Relaxed point defects in Ag2ZnSiS4 (Pc)

Each is one defect in a periodic cell, named by the atoms that it adds and removes. Nearby atoms may have rearranged, and its site needn't be the most stable one. Unless it was free, the lattice is the bulk crystal's, which may come from another functional.

One S vacancy (Ag16S31Si8Zn8), relaxed in r2SCAN:
63
Lattice="-6.3658 6.5518 7.9215 12.7315 0 -15.843 -0.1211 -13.1036 -15.8414" pbc="T T T"
S 10.411 -11.792 -27.833
Ag 9.349 -10.928 -25.723
S 10.305 -8.562 -25.555
S 7.345 -7.672 -23.899
Si 9.484 -7.713 -23.789
Ag 6.202 -8.645 -21.807
Si 6.195 -5.126 -20.075
S 4.151 -11.827 -19.983
S 10.604 -5.256 -19.924
Ag 3.085 -7.61 -19.784
S 6.903 -7.209 -19.824
S 6.855 -4.255 -18.174
Ag 2.903 -10.939 -17.98
Zn 6.302 -2.002 -17.88
Ag 9.327 -4.439 -17.844
S 3.969 -8.641 -17.579
S 10.381 -2.071 -17.591
Ag 6.287 -5.542 -15.968
S 7.418 -1.25 -15.963
S 0.939 -8.077 -15.794
Si 3.076 -7.792 -15.84
S 3.713 -5.749 -15.785
Si 9.559 -1.182 -15.832
S 3.751 -2.192 -14.109
Zn 3.094 -4.471 -13.938
S 0.75 -4.493 -13.753
Ag 6.284 -2.081 -13.823
Ag 0.283 -9.663 -13.735
Si -0.081 -5.375 -11.995
S 4.216 -5.21 -12.049
S 0.52 -7.441 -11.92
Ag 3.045 -0.996 -11.88
Si 6.378 1.205 -11.856
S 7.023 -0.83 -11.724
S 0.586 -4.28 -10.263
S 6.956 2.253 -10.081
Zn -0.05 -1.974 -10.049
Zn 6.348 4.553 -9.929
Ag 3.092 -4.537 -9.837
S 3.981 -2.083 -9.759
S 1.044 -1.329 -8.085
S -2.571 -5.666 -7.975
Ag 0.004 -5.461 -8.039
Si 3.187 -1.237 -7.971
S 3.821 0.813 -7.905
Ag 6.374 0.831 -7.94
Ag -6.366 -5.617 -6.837
S 3.797 4.291 -6.164
Zn -2.651 -4.42 -6.118
S -2.645 -2.157 -6.076
Ag -0.111 -2.065 -5.965
Zn 3.146 2.027 -6.036
S 0.804 2.043 -5.808
Si -0.012 1.221 -4.007
S 0.651 -0.824 -3.899
Ag -3.346 -0.863 -3.747
S 0.555 2.181 -2.202
Zn -0.036 4.434 -1.97
S -2.421 0.82 0.145
S -2.425 4.288 1.669
Zn -3.239 2.101 1.942
S -5.571 2.06 2.186
Ag -3.163 5.472 3.834
